Relaxed structures from a DFT study of an O vacancy near the interface of amorphous ZrO2 on amorphous Al2O3

They can include metastable forms and reference structures, such as a clean host or a free molecule. Learned potentials proposed many of the starting structures, and made any amorphous part.

A periodic cell (Al52O157Zr40, charge +1, net moment 1 μB), relaxed in HSE06:
249
Lattice="11 0 0 0 11 0 0 0 23.5601" pbc="T T T"
O 6.468 2.64 0.018
Al 3.286 7.024 0.06
O 0.722 4.46 0.176
Zr 0.058 6.525 0.172
Zr 1.157 9.413 0.335
O 2.292 0.125 0.537
O 9.593 3.058 0.51
O 7.209 7.285 0.47
O 3.744 5.303 0.554
Zr 8.104 1.762 0.785
Zr 4.561 2.268 0.758
Zr 4.644 9.722 0.876
O 10.211 8.286 1.072
Zr 8.141 8.91 1.074
O 1.736 7.509 1.238
O 4.452 7.633 1.34
O 8.662 10.953 1.476
O 7.504 5.014 1.569
O 0.841 1.875 1.682
O 6.402 9.755 1.706
Zr 5.389 5.724 1.903
O 5.163 3.712 2.126
Zr 0.066 3.764 2.145
O 10.267 5.861 2.128
O 0.887 9.754 2.417
O 6.899 1.51 2.509
O 3.49 9.834 2.486
O 3.961 1.454 2.552
Zr 2.077 0.483 2.699
Zr 10.715 8.021 3.081
O 8.595 8.906 3.115
O 1.591 4.228 3.208
Zr 3.044 7.928 3.193
Zr 8.349 5.357 3.345
O 3.962 6.133 3.39
O 6.715 6.675 3.377
O 9.554 3.614 3.534
Zr 7.652 10.802 3.481
Zr 5.487 2.414 3.817
O 1.344 7.078 3.874
O 9.372 0.775 4.156
O 7.05 3.889 4.218
O 9.443 6.958 4.418
O 6.173 9.597 4.38
O 1.435 0.781 4.552
O 4.363 3.859 4.668
Zr 2.696 5.004 4.653
Zr 7.503 7.958 4.878
Zr 8.633 2.521 5.041
O 3.549 8.561 5.016
O 10.984 8.98 4.979
O 6.933 1.296 5.051
Zr 10.706 10.889 5.497
O 8.536 9.718 5.598
O 4.383 0.771 5.781
O 7.505 6.01 5.758
O 2.014 3.369 5.875
Zr 5.828 4.677 5.966
Zr 4.892 9.621 5.998
O 1.535 5.931 6.148
Zr 10.866 7.153 6.104
O 10.192 2.044 6.28
O 10.137 5.133 6.255
O 4.089 5.912 6.4
Zr 2.602 1.498 6.547
O 6.532 8.458 6.624
O 7.598 3.364 6.695
O 1.442 10.921 6.877
Zr 6.074 1.686 7.171
O 4.749 3.287 7.231
Zr 0.69 4.183 7.199
O 1.143 8.113 7.433
Zr 7.866 9.869 7.505
O 10.063 10.486 7.503
Zr 8.449 5.259 7.553
Zr 2.911 6.929 7.649
O 7.992 0.91 7.712
O 9.443 7.258 7.655
O 5.834 10.64 7.694
O 3.83 8.821 7.871
O 6.405 5.232 7.969
O 1.23 2.37 8.085
Zr 9.795 1.658 8.303
O 9.942 3.816 8.429
O 3.526 1.004 8.453
O 1.53 5.495 8.527
Zr 0.771 9.827 8.504
Zr 5.039 4.212 9.038
O 6.067 2.384 9.177
O 4.068 6.079 9.395
O 8.36 9.285 9.406
Zr 4.287 10.097 9.43
O 0.025 0.641 9.62
O 8.563 5.63 9.575
Zr 2.155 1.816 9.838
O 3.157 3.649 9.775
Zr 9.451 7.466 9.904
O 2.21 10.387 9.862
O 9.041 2.184 10.12
O 5.733 8.561 10.073
O 0.057 8.705 10.063
O 2.31 7.453 10.293
O 5.832 0.004 10.482
Zr 2.106 5.377 10.468
Zr 9.596 4.1 10.635
O 0.808 3.752 10.664
Zr 5.693 1.896 11.113
O 5.59 4.021 11.065
O 10.629 6.082 11.093
Zr 4.453 7.328 11.054
Zr 7.241 9.636 11.112
O 3.748 1.525 11.335
O 3.703 9.162 11.435
Zr 10.153 0.876 11.526
O 8.427 7.907 11.556
Zr 1.583 8.988 11.595
O 1.299 1.471 11.77
O 8.155 0.381 11.898
O 8.22 4.464 12.119
O 3.255 5.944 12.169
O 6.164 6.592 12.153
O 10.178 2.765 12.287
Al 6.503 4.859 12.265
O 10.957 10.131 12.307
Al 0.882 3.208 12.39
Al 2.771 1.234 12.872
Al 10.781 6.3 12.871
O 6.455 2.129 12.963
O 1.142 7.471 13.007
Al 7.538 7.383 13.084
O 6.934 9.136 13.102
O 0.695 4.81 13.227
O 2.118 10.491 13.385
Al 8.079 1.353 13.531
O 2.238 2.907 13.536
O 9.096 6.334 13.652
O 4.246 0.662 13.801
O 9.797 0.761 13.829
Al 2.76 6.59 13.798
O 6.615 4.673 14.028
Al 8.395 4.578 14.129
O 3.544 8.202 14.127
Al 0.317 10.691 14.07
Al 5.609 1.538 14.431
Al 3.577 10.028 14.42
O 8.625 2.842 14.452
O 4.391 5.896 14.65
O 7.012 0.458 14.711
Al 6.846 9.677 14.805
Al 1.521 4.078 14.855
O 6.781 7.378 14.877
O 0.819 1.203 15.092
Al 10.19 2.131 15.097
Al 4.9 7.564 15.182
Al 5.407 4.65 15.302
O 1.963 5.818 15.252
O 5.171 9.509 15.414
O 10.806 9.647 15.396
O 5.21 2.859 15.544
O 10.814 3.833 15.489
O 8.215 9.19 15.819
O 3.04 10.787 15.942
O 8.412 5.224 15.967
Al 8.195 7.323 16.086
Al 2.164 1.322 16.23
O 2.37 3.173 16.179
O 9.973 7.083 16.374
O 9.567 1.213 16.491
Al 10.217 5.187 16.613
Al 9.292 10.415 16.559
Al 0.048 8.459 16.678
O 4.345 7.379 16.851
Al 2.223 6.226 16.996
O 5.84 4.897 17.065
Al 4.343 10.311 17.157
Al 5.475 2.442 17.309
O 1.613 7.902 17.337
O 5.258 0.77 17.369
O 7.218 2.858 17.524
Al 7.63 4.665 17.517
O 0.69 5.476 17.545
O 7.362 7.169 17.684
Al 8.449 1.641 17.757
O 10.34 9.694 17.813
O 2.455 1.519 17.94
O 7.999 10.953 17.863
Al 2.519 3.364 17.97
Al 5.622 7.641 18.006
O 9.547 4.376 18.122
O 3.17 5.176 18.08
O 5.538 9.371 18.188
O 2.982 10.047 18.399
O 4.377 3.165 18.582
Al 4.883 4.987 18.639
Al 2.131 8.63 18.874
Al 6.873 10.211 18.96
O 1.15 3.51 19.147
Al 0.12 4.995 19.22
O 9.032 2.058 19.335
O 7.577 5.104 19.27
Al 2.673 0.471 19.446
O 5.328 6.586 19.368
Al 10.682 10.357 19.419
Al 7.958 6.944 19.498
O 9.683 6.873 19.713
O 0.845 0.605 19.758
Al 8.755 3.823 19.809
O 7.539 8.799 19.79
O 0.671 8.96 19.835
O 1.09 6.199 20.166
O 3.032 7.875 20.164
O 6.648 0.355 20.361
Al 1 2.276 20.402
O 2.746 1.947 20.477
O 5.305 4.418 20.461
Al 3.973 3.17 20.568
Al 10.998 7.527 20.608
O 9.424 10.782 20.553
Al 8.197 1.26 20.731
O 10.224 4.194 20.744
O 3.768 10.575 20.788
Al 2.666 6.249 20.99
O 7.797 3.028 21.125
Al 5.7 6.028 21.191
O 2.944 4.459 21.335
O 7.242 6.914 21.252
Al 3.945 8.827 21.388
Al 7.19 8.653 21.519
Al 5.205 0.326 21.564
O 5.062 2.176 21.555
Al 6.319 3.406 21.925
O 4.295 6.891 21.929
O 5.609 9.338 21.977
O 0.454 2.392 22.112
O 0.11 8.03 22.319
Al 9.525 10.613 22.293
O 8.427 0.967 22.501
Al 10.322 3.822 22.558
O 6.353 5.035 22.636
O 8.43 9.277 22.607
O 1.934 6.262 22.654
O 9.44 5.485 22.947
O 3.08 8.838 23.018
Al 2.486 4.474 23.105
O 0.052 10.905 23.065
O 4.987 0.422 23.403
Al 1.244 1.485 23.492
O 2.781 2.728 23.513
Al 7.756 5.723 23.466

A periodic cell (Al52O157Zr40), relaxed in HSE06:
249
Lattice="11 0 0 0 11 0 0 0 23.5601" pbc="T T T"
O 6.464 2.63 0.035
Al 3.294 7.019 0.062
O 0.729 4.452 0.171
Zr 0.067 6.519 0.175
Zr 1.165 9.409 0.338
O 7.246 7.278 0.448
O 2.293 0.12 0.536
O 9.592 3.05 0.51
O 3.75 5.297 0.551
Zr 8.103 1.756 0.812
Zr 4.565 2.271 0.828
Zr 4.659 9.717 0.87
O 10.229 8.287 1.068
Zr 8.155 8.902 1.073
O 1.752 7.501 1.224
O 4.464 7.63 1.33
O 8.684 10.947 1.472
O 7.509 5 1.589
O 0.845 1.874 1.683
O 6.418 9.748 1.693
Zr 5.377 5.7 1.927
O 10.283 5.865 2.123
O 5.156 3.713 2.155
Zr 0.072 3.771 2.15
O 0.907 9.734 2.421
O 6.913 1.49 2.536
O 3.502 9.833 2.472
O 3.939 1.435 2.574
Zr 2.083 0.483 2.7
Zr 10.716 8.011 3.084
O 8.603 8.888 3.11
O 1.594 4.241 3.196
Zr 3.041 7.939 3.187
Zr 8.334 5.342 3.385
O 3.958 6.15 3.392
O 6.712 6.669 3.368
O 9.569 3.608 3.541
Zr 7.676 10.787 3.491
Zr 5.496 2.359 3.936
O 1.351 7.075 3.863
O 9.415 0.758 4.157
O 7.072 3.858 4.229
O 9.448 6.949 4.419
O 6.169 9.588 4.368
O 1.445 0.781 4.553
O 4.327 3.865 4.642
Zr 2.694 5.023 4.662
Zr 7.488 7.937 4.885
Zr 8.655 2.503 5.041
O 3.53 8.581 5.011
O 10.987 8.981 4.978
O 7.005 1.23 5.068
Zr 10.75 10.897 5.497
O 8.524 9.684 5.599
O 4.399 0.818 5.721
O 7.519 5.989 5.73
O 1.982 3.378 5.857
Zr 5.809 4.569 5.949
Zr 4.896 9.63 5.981
Zr 10.836 7.158 6.115
O 1.494 5.938 6.152
O 10.21 2.044 6.292
O 10.115 5.127 6.258
O 4.032 5.907 6.392
Zr 2.639 1.548 6.56
O 6.507 8.442 6.617
O 7.636 3.345 6.715
O 1.473 10.955 6.889
Zr 6.075 1.737 7.101
Zr 0.675 4.187 7.196
O 4.641 3.28 7.27
O 1.126 8.125 7.432
Zr 8.421 5.245 7.539
Zr 7.845 9.871 7.494
O 10.074 10.489 7.493
Zr 2.9 6.927 7.633
O 7.985 0.894 7.738
O 9.426 7.262 7.659
O 5.812 10.638 7.656
O 3.816 8.827 7.871
O 6.389 5.211 7.955
O 1.276 2.401 8.092
Zr 9.761 1.655 8.302
O 9.941 3.808 8.437
O 3.533 0.996 8.467
O 1.52 5.498 8.533
Zr 0.777 9.84 8.492
Zr 5.017 4.221 9.032
O 6.068 2.422 9.171
O 4.049 6.095 9.395
O 8.35 9.283 9.395
Zr 4.289 10.113 9.402
O 0.021 0.661 9.615
O 8.56 5.631 9.572
Zr 2.163 1.819 9.839
O 3.142 3.659 9.829
Zr 9.449 7.471 9.892
O 2.208 10.392 9.869
O 9.026 2.19 10.133
O 5.731 8.563 10.071
O 0.049 8.722 10.056
O 2.292 7.46 10.317
O 5.843 0.012 10.461
Zr 2.088 5.384 10.472
Zr 9.589 4.104 10.627
O 0.781 3.767 10.67
Zr 4.44 7.336 11.05
Zr 5.703 1.911 11.084
O 5.573 4.034 11.076
O 10.625 6.096 11.094
Zr 7.235 9.637 11.1
O 3.758 1.52 11.336
O 3.702 9.168 11.443
Zr 10.154 0.881 11.52
O 8.422 7.911 11.549
Zr 1.584 8.999 11.584
O 1.3 1.481 11.77
O 8.164 0.375 11.9
O 8.216 4.475 12.126
O 3.25 5.954 12.177
O 6.157 6.602 12.156
O 10.171 2.762 12.297
Al 6.495 4.869 12.263
O 10.956 10.139 12.31
Al 0.873 3.214 12.389
Al 2.775 1.243 12.866
O 6.461 2.129 12.95
Al 10.778 6.311 12.87
O 1.137 7.48 13.02
Al 7.535 7.391 13.076
O 6.933 9.143 13.1
O 0.685 4.816 13.23
O 2.118 10.502 13.388
Al 8.081 1.356 13.523
O 2.233 2.915 13.535
O 9.092 6.346 13.655
O 4.242 0.672 13.81
O 9.795 0.762 13.84
Al 2.748 6.604 13.797
O 6.611 4.679 14.028
Al 8.391 4.581 14.116
O 3.539 8.21 14.138
Al 0.318 10.696 14.068
Al 5.614 1.548 14.417
Al 3.574 10.036 14.419
O 8.623 2.847 14.455
O 7.012 0.466 14.708
O 4.387 5.903 14.657
Al 6.848 9.684 14.8
Al 1.52 4.081 14.852
O 6.779 7.384 14.877
O 0.819 1.207 15.095
Al 10.188 2.133 15.096
Al 4.9 7.57 15.182
Al 5.406 4.656 15.302
O 1.96 5.82 15.253
O 5.175 9.518 15.415
O 10.811 9.653 15.4
O 5.212 2.863 15.539
O 10.816 3.833 15.491
O 8.22 9.194 15.814
O 3.038 10.784 15.946
O 8.414 5.228 15.964
Al 8.198 7.323 16.078
Al 2.167 1.323 16.229
O 2.372 3.175 16.179
O 9.976 7.086 16.374
O 9.571 1.218 16.495
Al 10.216 5.186 16.612
Al 9.297 10.418 16.557
Al 0.05 8.462 16.68
O 4.351 7.393 16.853
Al 2.218 6.224 16.996
O 5.843 4.902 17.063
Al 4.35 10.308 17.152
Al 5.475 2.442 17.302
O 1.613 7.901 17.338
O 5.254 0.772 17.367
O 7.218 2.857 17.517
Al 7.633 4.662 17.513
O 0.688 5.475 17.547
O 7.371 7.174 17.681
Al 8.449 1.642 17.757
O 10.341 9.698 17.816
O 2.458 1.518 17.938
O 8 10.954 17.858
Al 2.525 3.363 17.97
Al 5.631 7.645 18.005
O 9.548 4.368 18.117
O 3.172 5.179 18.076
O 5.55 9.375 18.191
O 2.989 10.043 18.398
O 4.379 3.168 18.573
Al 4.886 4.992 18.639
Al 2.137 8.628 18.876
Al 6.886 10.209 18.966
O 1.154 3.508 19.145
Al 0.121 4.994 19.222
O 9.026 2.058 19.336
O 7.582 5.102 19.264
Al 2.685 0.469 19.445
O 5.333 6.59 19.361
Al 10.688 10.358 19.426
Al 7.968 6.943 19.493
O 9.695 6.858 19.704
O 0.856 0.603 19.759
Al 8.756 3.822 19.812
O 7.564 8.802 19.789
O 0.673 8.956 19.832
O 1.101 6.194 20.162
O 3.037 7.872 20.164
O 6.659 0.349 20.364
Al 1.013 2.275 20.404
O 2.758 1.947 20.472
O 5.304 4.425 20.451
Al 3.987 3.168 20.567
Al 0.005 7.519 20.607
O 9.435 10.792 20.56
Al 8.2 1.261 20.74
O 10.229 4.188 20.742
O 3.778 10.573 20.784
Al 2.676 6.242 20.993
O 7.803 3.03 21.131
Al 5.712 6.022 21.192
O 7.246 6.914 21.231
O 2.949 4.449 21.336
Al 3.954 8.823 21.387
O 5.088 2.169 21.526
Al 7.203 8.648 21.52
Al 5.211 0.328 21.572
Al 6.329 3.391 21.947
O 4.304 6.883 21.923
O 5.619 9.332 21.972
O 0.466 2.388 22.112
O 0.113 8.018 22.313
Al 9.527 10.621 22.304
O 8.425 0.971 22.509
Al 10.326 3.814 22.564
O 6.373 5.028 22.632
O 8.44 9.279 22.601
O 1.943 6.255 22.651
O 9.448 5.472 22.949
O 3.087 8.835 23.01
Al 2.496 4.463 23.108
O 0.06 10.9 23.063
O 4.986 0.424 23.404
Al 1.257 1.485 23.499
O 2.799 2.722 23.525
Al 7.77 5.697 23.496

A periodic cell (Al104O315Zr80, charge +2), relaxed in HSE06:
499
Lattice="11 11 0 -11 11 0 0 0 23.5601" pbc="T T T"
Al -3.299 16.658 0.042
Al 3.227 18 0.021
O 0.684 4.457 0.139
Al 3.279 7.099 0.095
O -4.61 13.695 0.055
O 0.633 15.437 0.128
Zr 0.024 6.508 0.176
Zr -0.006 17.492 0.156
Zr 1.094 20.386 0.284
Zr 1.096 9.416 0.392
Zr 4.575 13.266 0.448
O -1.437 3.061 0.497
O -8.788 11.13 0.487
O -1.501 14.038 0.532
O 3.686 16.29 0.508
O 3.733 5.379 0.589
O 7.094 7.212 0.605
O -3.842 7.254 0.556
O 2.275 11.113 0.588
Zr -6.364 9.687 0.793
Zr -3.024 12.761 0.844
Zr 8.076 12.78 0.8
Zr -6.479 13.295 0.857
Zr 4.468 9.973 1.004
O -0.876 8.255 1.086
Zr -2.903 8.897 1.107
Zr 8.052 8.87 1.06
O -0.891 19.25 1.065
O 1.666 18.472 1.206
O 1.65 7.506 1.284
O -6.601 7.616 1.285
O 4.351 7.774 1.427
O 8.543 10.936 1.446
O -2.511 10.963 1.516
O -3.597 4.977 1.637
O 0.749 1.847 1.653
O 6.302 9.778 1.719
O 0.804 12.893 1.669
O -3.571 15.97 1.696
O -4.683 9.694 1.786
Zr -5.692 5.737 1.902
Zr 5.328 5.791 1.954
O 4.315 12.112 2.007
Zr -0.062 3.75 2.134
O -0.766 5.787 2.106
Zr -0.091 14.734 2.107
O 4.983 14.683 2.051
O -0.761 16.841 2.119
O -5.949 14.754 2.211
O 0.858 9.704 2.433
O -7.545 9.862 2.361
O 0.89 20.65 2.39
O -4.39 12.478 2.539
Zr -9.014 11.446 2.623
O -7.203 12.521 2.638
O 6.944 12.641 2.629
O 3.39 9.906 2.685
Zr 2.127 11.601 2.753
O 1.572 4.238 3.023
O 1.554 15.24 2.972
Zr -0.309 7.987 3.07
O -2.461 8.916 3.145
O 8.488 8.897 3.116
Zr -0.36 18.922 3.064
Zr 2.931 18.989 3.107
Zr 2.957 7.99 3.218
Zr 7.395 10.779 3.336
O 3.85 17.201 3.321
Zr -2.734 5.26 3.449
O 3.878 6.199 3.392
O -4.403 6.597 3.494
O 6.583 6.622 3.52
Zr -3.643 10.76 3.499
Zr -2.764 16.299 3.514
O -1.562 3.515 3.568
O -1.551 14.574 3.585
Zr 5.171 13.475 3.679
O 1.294 6.977 3.93
O 1.29 17.942 3.882
Zr -5.76 13.451 3.955
O 3.311 12.659 4.135
O -1.94 11.716 4.173
O 9.005 11.6 4.311
O 6.921 14.883 4.34
O -1.55 6.889 4.362
O 1.015 11.695 4.432
O -9.778 11.755 4.447
O -4.061 14.845 4.407
Zr 2.495 16.039 4.449
O -1.593 17.912 4.403
Zr 2.53 5.059 4.503
O -4.857 9.386 4.539
O 6.173 9.635 4.518
O 4.347 15.115 4.706
O -6.682 15.061 4.753
Zr -3.375 7.902 4.854
Zr 7.516 7.974 4.916
O -7.585 8.685 4.875
O 0.004 19.902 4.926
O -0.067 8.912 4.96
O 3.473 8.537 5.067
Zr 8.354 13.424 5.083
Zr -2.525 13.462 5.102
O -4.34 12.357 5.156
O 6.416 12.527 5.241
Zr -0.572 10.811 5.513
O 1.787 3.428 5.613
Zr 10.459 10.762 5.56
O -6.855 12.355 5.611
O 1.775 14.424 5.592
O -3.337 5.861 5.661
O -2.473 9.667 5.653
O -3.386 16.936 5.738
O 8.666 9.446 5.784
Zr 5.756 16.033 5.942
Zr 2.299 12.424 5.951
Zr -5.275 16.039 6.031
Zr -0.009 7.171 6.108
Zr -8.76 12.501 6.122
Zr -0.045 18.142 6.119
O -0.803 1.842 6.216
O 1.704 5.973 6.229
Zr -6.123 8.769 6.198
Zr 4.781 9.481 6.168
O 1.747 16.951 6.24
O -0.69 5.182 6.261
O 4.11 11.454 6.339
O -0.851 12.854 6.261
O -0.685 16.154 6.276
O -6.579 6.588 6.456
O 4.25 6.188 6.61
O -4.235 8.107 6.714
O 6.516 8.336 6.665
O -9.682 10.833 6.806
O 1.257 10.866 6.758
O -2.887 3.293 6.869
O -2.899 14.271 6.925
O -5.954 14.419 7.135
O 4.96 14.424 7.125
Zr 0.817 4.218 7.237
Zr 0.832 15.118 7.24
Zr -5.362 12.431 7.312
Zr 5.734 12.464 7.397
Zr -2.391 5.222 7.509
O 1.139 8.172 7.484
Zr -3.214 9.758 7.523
O -5.342 10.311 7.453
O 7.784 11.82 7.546
Zr -2.398 16.201 7.548
O 1.108 19.119 7.512
Zr 7.818 9.74 7.598
O -1.134 10.523 7.583
O 9.929 10.522 7.605
O -1.463 7.241 7.663
O -3.354 11.8 7.714
O -1.474 18.21 7.701
Zr 2.859 7.017 7.837
O 1.581 2.394 7.916
O -4.473 5.301 7.87
O 5.839 10.418 7.922
O 1.726 13.332 7.889
Zr 2.781 17.948 7.879
O -7.281 8.758 7.993
O 3.798 8.829 7.983
O -4.451 16.295 7.958
Zr -1.499 1.742 8.157
Zr -1.603 12.728 8.208
O -0.854 3.81 8.447
Zr 0.686 9.989 8.473
O -7.133 11.935 8.496
O -0.837 14.755 8.479
Zr 0.703 20.95 8.518
O 1.588 5.5 8.602
O 1.577 16.413 8.616
O 4.089 12.078 8.98
Zr -5.796 15.243 9.034
Zr 5.239 15.259 9.011
O -4.957 13.363 9.154
O 6.231 13.454 9.169
O -2.635 9.228 9.411
O 4.195 17.054 9.431
O 0.041 0.828 9.482
O -2.38 5.585 9.547
O 4.195 6.048 9.52
O 8.399 9.232 9.459
Zr -6.716 10.089 9.469
O -0.053 11.833 9.497
Zr 4.339 10.108 9.556
O -2.372 16.562 9.577
O 3.305 3.625 9.724
O -8.79 10.49 9.81
O 2.196 10.525 9.771
Zr -8.738 12.813 9.761
Zr 2.282 12.812 9.811
O 3.35 14.646 9.758
Zr -1.494 7.438 9.884
Zr -1.493 18.411 9.926
O 0.088 8.737 10.037
O -2.013 2.235 10.085
O -5.235 8.546 10.088
O -2.149 13.263 10.103
O 0.099 19.715 10.071
O 2.376 7.421 10.228
O 5.794 8.554 10.187
O 2.366 18.378 10.192
O -5.075 10.984 10.393
Zr 2.265 5.314 10.494
Zr 2.269 16.264 10.517
O 0.94 3.738 10.645
Zr -1.338 4.094 10.62
Zr -1.357 15.073 10.64
O 5.885 10.986 10.711
O 0.957 14.696 10.677
Zr 5.579 12.92 11.047
O 5.68 15.067 11.045
O -0.353 6.08 11.094
Zr -6.476 7.315 11.062
Zr 4.518 7.336 11.121
Zr -3.699 9.613 11.122
Zr -5.237 12.863 11.088
O -5.285 14.99 11.052
O -0.351 17.058 11.11
Zr 7.333 9.63 11.187
O -7.182 12.488 11.309
Zr -0.768 0.899 11.426
O -7.324 9.147 11.389
O 3.654 9.176 11.433
Zr -0.801 11.856 11.441
O 3.684 12.631 11.483
O -2.523 7.891 11.558
Zr 1.564 8.959 11.566
O -2.515 18.859 11.59
Zr 1.577 19.948 11.585
O 1.375 1.465 11.706
O 1.284 12.418 11.769
O 8.298 11.338 11.886
O -2.8 11.356 11.883
O -2.695 4.487 12.134
O -0.748 2.756 12.226
O 3.29 5.947 12.206
O -4.783 6.594 12.163
O 6.205 6.564 12.197
O -0.804 13.731 12.218
O -2.708 15.486 12.165
O 3.297 16.961 12.193
Al -4.413 4.86 12.259
O -0.042 10.124 12.28
Al -4.431 15.834 12.288
O 0.018 21.158 12.265
Al 0.956 3.188 12.362
Al 0.901 14.157 12.393
Al -8.18 12.21 12.838
Al -0.19 6.283 12.862
Al 2.73 12.205 12.938
O -4.493 13.116 12.948
O 6.469 13.082 12.869
Al -0.201 17.273 12.878
O 1.166 7.471 12.981
O 1.165 18.459 12.987
Al -3.406 7.38 13.094
O -4.026 9.128 13.11
O 6.999 9.108 13.146
Al -3.41 18.354 13.118
O 0.74 4.792 13.212
O 0.698 15.775 13.225
O -8.851 10.493 13.394
O 2.105 10.461 13.42
O 2.287 2.882 13.525
Al -2.871 12.338 13.516
Al 8.125 12.344 13.473
O 2.212 13.876 13.576
O -1.858 6.342 13.676
O -1.863 17.331 13.701
Al 2.787 6.588 13.819
O -6.698 11.638 13.765
O 4.241 11.641 13.833
O -1.174 11.753 13.836
O 9.847 11.777 13.819
Al 2.8 17.59 13.819
O -4.35 4.655 14.019
O -4.365 15.625 14.049
Al -2.564 4.579 14.133
O -7.425 8.207 14.123
O 3.585 8.188 14.119
Al -10.658 10.71 14.054
Al 0.313 10.675 14.071
Al -2.574 15.564 14.149
O -2.345 2.837 14.407
Al -7.387 10.036 14.426
Al 3.589 10.014 14.44
Al -5.349 12.534 14.405
Al 5.634 12.537 14.363
O -2.334 13.827 14.444
O 4.417 16.891 14.644
O 4.405 5.87 14.666
O -3.955 11.455 14.708
O 7.041 11.468 14.672
Al 1.535 4.085 14.845
Al -4.132 9.678 14.808
Al 6.862 9.697 14.821
O 6.795 7.337 14.897
O -4.195 7.369 14.88
Al 1.517 15.07 14.863
O 0.847 1.214 15.096
Al -0.787 2.133 15.079
O 0.83 12.185 15.111
Al -0.791 13.111 15.117
Al 4.929 7.544 15.188
Al -6.071 7.561 15.182
O 1.974 16.815 15.246
O 1.965 5.833 15.254
Al -5.584 15.615 15.313
Al 5.431 15.634 15.284
O -5.802 9.508 15.42
O 5.194 9.496 15.421
O -0.197 9.641 15.41
O -0.181 20.651 15.373
O -0.176 3.847 15.476
O 5.244 13.836 15.52
O -0.182 14.826 15.502
O -5.779 13.807 15.566
O -2.779 9.191 15.839
O 8.224 9.19 15.83
O -7.898 10.838 15.941
O -2.576 5.219 15.971
O 3.05 10.778 15.961
O -2.58 16.204 15.977
Al -2.799 7.329 16.101
Al -2.805 18.322 16.097
O 2.387 3.195 16.175
Al 2.174 12.317 16.239
Al -8.814 12.35 16.226
O 2.378 14.172 16.187
O -1.028 7.086 16.401
O -1.034 18.085 16.39
Al 9.308 10.432 16.539
O -1.417 12.214 16.519
O 9.592 12.232 16.48
Al -0.767 5.196 16.618
Al -1.708 10.418 16.581
Al -0.789 16.18 16.619
Al 0.044 8.464 16.701
Al 0.042 19.465 16.664
O -6.664 7.362 16.837
O 4.318 7.366 16.845
Al 2.254 6.248 17.001
Al 2.222 17.227 16.996
O -5.166 15.878 17.07
O 5.836 15.889 17.052
Al -6.664 10.327 17.192
Al 4.33 10.318 17.184
Al -5.518 13.421 17.346
Al 5.486 13.433 17.3
O 1.605 18.906 17.325
O 1.606 7.909 17.36
O 5.27 11.761 17.419
Al -3.375 4.68 17.514
O 0.712 5.483 17.546
O -5.707 11.745 17.528
O -3.778 13.85 17.526
O 7.229 13.868 17.525
Al -3.375 15.653 17.517
O 0.687 16.475 17.537
O -3.656 7.173 17.686
Al 8.474 12.661 17.743
O -3.663 18.149 17.677
O -0.669 9.696 17.838
O 8.01 10.977 17.821
Al -2.54 12.647 17.779
O -0.65 20.712 17.798
O -3.004 10.963 17.875
O -8.529 12.541 17.939
O 2.447 12.523 17.947
Al 2.528 3.387 17.97
Al -5.399 7.631 18.001
Al 5.596 7.631 18.004
Al 2.498 14.366 17.978
O -1.433 4.391 18.127
O 3.176 5.18 18.09
O -1.462 15.374 18.133
O 3.157 16.173 18.087
O -5.501 9.351 18.2
O 5.528 9.36 18.185
O -8.054 10.063 18.393
O 2.961 10.051 18.406
O -6.619 14.172 18.605
O 4.379 14.164 18.58
Al 4.874 15.981 18.624
Al 4.888 4.986 18.657
Al 2.106 8.644 18.9
Al 6.875 10.231 18.9
Al -4.19 10.262 18.94
Al 2.097 19.642 18.864
O 1.158 3.518 19.149
O 1.113 14.513 19.144
Al 0.14 5.003 19.218
Al 0.089 16.006 19.213
O -1.933 2.065 19.323
O -3.419 5.122 19.262
O -3.452 16.092 19.265
O -5.699 6.577 19.358
O 5.3 6.592 19.371
Al -8.339 11.49 19.445
O -2.001 13.068 19.371
Al -0.34 21.367 19.417
Al -3.063 6.978 19.502
Al -0.353 10.363 19.453
Al 2.638 11.48 19.451
Al -3.053 17.938 19.473
O -1.346 6.922 19.727
O 7.604 8.828 19.71
O -10.168 11.613 19.743
O -1.328 17.843 19.688
Al -2.229 3.842 19.784
O -3.497 8.849 19.777
O 0.813 11.616 19.753
Al -2.271 14.833 19.83
O 0.641 19.965 19.836
O 0.651 8.977 19.869
O 1.074 17.214 20.134
O 3.011 18.885 20.14
O 1.07 6.212 20.192
O 3.004 7.886 20.189
O 6.647 11.405 20.283
Al 0.978 2.28 20.395
O -4.377 11.358 20.394
Al 0.961 13.283 20.404
O -8.276 12.957 20.495
O 2.714 12.972 20.469
O -5.718 15.443 20.497
O 5.31 15.42 20.459
Al -0.028 7.542 20.631
O -1.596 10.807 20.607
O 9.402 10.786 20.558
Al -7.055 14.19 20.593
Al 3.95 14.185 20.557
Al -0.031 18.524 20.591
O -0.774 4.215 20.738
Al 8.202 12.277 20.711
O -7.245 10.586 20.783
O 3.702 10.605 20.774
Al -2.837 12.273 20.771
O -0.803 15.22 20.756
Al 2.646 6.271 21.026
Al 2.641 17.253 20.962
O 7.802 14.041 21.082
Al -5.324 6.051 21.185
Al 5.68 6.064 21.216
O -3.807 6.965 21.232
O -3.213 14.049 21.174
O -3.785 17.947 21.201
O 2.925 15.473 21.307
O 2.924 4.481 21.375
Al 7.182 8.681 21.412
Al -7.093 8.834 21.369
Al 3.914 8.855 21.399
Al -3.847 8.701 21.5
Al 5.217 11.28 21.456
O -5.946 13.19 21.541
Al -5.831 11.364 21.58
O 5.029 13.215 21.596
O 5.606 9.355 21.755
O -6.747 6.895 21.908
Al -4.718 14.438 21.938
Al 6.332 14.457 21.859
O 4.277 6.93 21.962
O -5.44 9.339 22.023
O 0.411 2.379 22.098
O 0.361 13.354 22.102
O 0.063 8.03 22.345
Al -1.531 10.635 22.347
Al 9.447 10.603 22.301
O 0.049 19.017 22.308
Al -0.701 3.834 22.54
O 8.382 11.981 22.492
O -4.657 5.063 22.626
O -2.634 9.293 22.641
O 8.35 9.258 22.604
O -2.651 11.978 22.557
Al -0.76 14.793 22.55
O 1.872 17.247 22.618
O 1.926 6.305 22.692
O -4.659 16.064 22.654
O -1.618 5.474 22.963
O -7.991 8.825 22.98
O -1.652 16.46 22.986
Al 2.474 4.513 23.149
O 3.065 8.9 23.061
O -0.006 10.913 23.133
Al 2.408 15.463 23.073
O -0.032 21.876 23.076
O 5.044 11.38 23.238
O -6.043 11.451 23.431
O 2.688 13.707 23.423
Al 1.195 1.504 23.478
Al 1.199 12.479 23.498
O 6.521 13.698 23.531
Al -3.282 5.691 23.55
O -8.231 13.761 23.558
